Relaxed structures: Fm-3m VN(100) on Fd-3m MgAl2O4(100)

4 cells of VN(100) on 1 of MgAl2O4(100), with [01-1] along [011]; the film is strained by −1.7% and −1.7% in the plane and +1.2% along its normal. The learned potential PET-MAD placed the film on the substrate, for up to three pairs of terminations. DFT then relaxed up to 6 Å on each side of the interface, with the rest of the substrate held and the rest of the film rigid, and the same atoms of each slab alone.

The interface (18 Al, 9 Mg, 24 N, 36 O and 24 V atoms), relaxed in r2SCAN+rVV10:
111
Lattice="5.7005 0 0 0 5.7005 0 0 0 44.8" pbc="T T F"
O 1.285 3.203 6.966
O 4.088 4.568 7.514
Al 5.66 3.941 7.599
Mg 2.751 3.095 8.136
O 5.614 1.124 9.21
Al 4.183 5.614 9.249
O 2.785 1.272 9.316
O 0.094 4.374 9.34
Al 1.347 0.054 9.574
O 2.715 4.439 9.585
Mg 0.008 2.702 10.38
O 4.086 0.012 11.259
O 1.56 0.078 11.378
Al 2.87 1.448 11.402
Al 2.835 4.282 11.423
O 1.573 2.844 11.525
O 4.125 2.849 11.503
Mg 5.639 5.698 12.425
O 2.85 1.578 13.316
O 2.85 4.122 13.316
Al 1.425 2.85 13.425
Al 4.275 2.85 13.425
O 0 1.578 13.533
O 0 4.122 13.533
Mg 2.85 0 14.432
O 1.272 2.85 15.332
O 4.429 2.85 15.332
Al 0 1.425 15.44
Al 0 4.275 15.44
O 1.272 0 15.548
O 4.429 0 15.548
Mg 2.85 2.85 16.448
O 0 1.272 17.347
O 0 4.429 17.347
Al 1.425 0 17.455
Al 4.275 0 17.455
O 2.85 1.272 17.564
O 2.85 4.429 17.564
Mg 0 2.85 18.463
O 1.578 0 19.363
O 4.122 0 19.363
Al 2.85 1.425 19.471
Al 2.85 4.275 19.471
O 1.578 2.85 19.579
O 4.122 2.85 19.579
Mg 5.699 5.647 20.476
O 2.853 1.577 21.382
O 2.854 4.124 21.398
O 0.009 1.569 21.523
Al 1.431 2.857 21.493
Al 4.272 2.855 21.484
O 0.002 4.087 21.626
Mg 2.902 0.01 22.542
Al 5.689 1.334 23.326
O 1.26 2.757 23.407
O 4.428 2.78 23.45
O 4.531 5.684 23.538
Al 5.651 4.23 23.61
O 1.291 5.67 23.671
Mg 2.834 2.761 24.607
O 0.25 4.271 25.464
Al 1.681 5.394 25.472
O 2.607 1.175 25.596
N 4.262 2.713 27.182
N 4.293 5.562 27.346
V 5.573 4.061 27.351
V 2.995 1.327 27.462
N 1.415 2.713 27.5
N 1.412 5.566 27.472
V 5.638 1.348 27.635
V 2.896 4.097 27.554
V 4.269 2.707 29.345
V 4.246 5.563 29.404
N 2.827 1.294 29.499
N 5.692 1.289 29.54
V 1.423 2.787 29.511
N 5.661 4.139 29.456
V 1.432 5.492 29.49
N 2.874 4.132 29.558
N 4.237 2.752 31.516
V 2.881 1.25 31.588
N 1.428 2.679 31.586
V 0.051 4.108 31.59
N 4.29 5.536 31.553
N 1.385 5.601 31.561
V 5.592 1.333 31.694
V 2.811 4.188 31.672
N 2.846 1.289 33.63
N 5.697 1.289 33.63
V 1.421 2.714 33.63
V 4.271 2.714 33.63
N 2.846 4.139 33.63
N 5.697 4.139 33.63
V 1.421 5.564 33.63
V 4.271 5.564 33.63
N 1.423 2.71 35.674
N 4.273 2.71 35.674
N 1.423 5.56 35.674
N 4.273 5.56 35.674
V 2.846 1.284 35.811
V 5.696 1.284 35.811
V 2.846 4.134 35.811
V 5.696 4.134 35.811
V 1.421 2.715 37.614
V 4.271 2.715 37.614
V 1.421 5.565 37.614
V 4.271 5.565 37.614
N 2.85 1.291 37.881
N 5.7 1.291 37.881
N 2.85 4.142 37.881
N 5.7 4.142 37.881

The strained slab of Fm-3m VN(100) alone (24 N and 24 V atoms), relaxed in r2SCAN+rVV10:
48
Lattice="5.7005 0 0 0 5.7005 0 0 0 24" pbc="T T F"
N 1.374 2.574 6.702
N 4.226 2.57 6.708
N 1.376 5.422 6.694
N 4.225 5.423 6.701
V 2.793 1.145 6.988
V 5.66 1.14 6.988
V 2.8 3.998 6.988
V 5.645 4.002 6.988
V 1.425 2.523 8.805
V 4.184 2.629 8.806
V 4.275 5.373 8.805
V 1.333 5.478 8.804
N 2.841 1.116 8.923
N 5.615 1.183 8.923
N 2.765 4.034 8.922
N 5.692 3.967 8.924
N 1.409 2.535 10.944
N 4.194 2.608 10.944
N 4.259 5.386 10.943
N 1.344 5.459 10.942
V 2.86 1.092 11.07
V 5.591 1.197 11.067
V 0.009 3.943 11.07
V 2.741 4.047 11.067
N 2.799 1.146 13.034
N 5.649 1.146 13.034
V 1.374 2.571 13.034
V 4.224 2.571 13.034
N 2.799 3.996 13.034
N 5.649 3.996 13.034
V 1.374 5.421 13.034
V 4.224 5.421 13.034
N 1.376 2.567 15.077
N 4.226 2.567 15.077
N 1.376 5.418 15.077
N 4.226 5.418 15.077
V 2.799 1.141 15.214
V 5.649 1.141 15.214
V 2.799 3.991 15.214
V 5.649 3.991 15.214
V 1.374 2.572 17.017
V 4.224 2.572 17.017
V 1.374 5.422 17.017
V 4.224 5.422 17.017
N 2.802 1.148 17.284
N 5.653 1.148 17.284
N 2.802 3.999 17.284
N 5.653 3.999 17.284
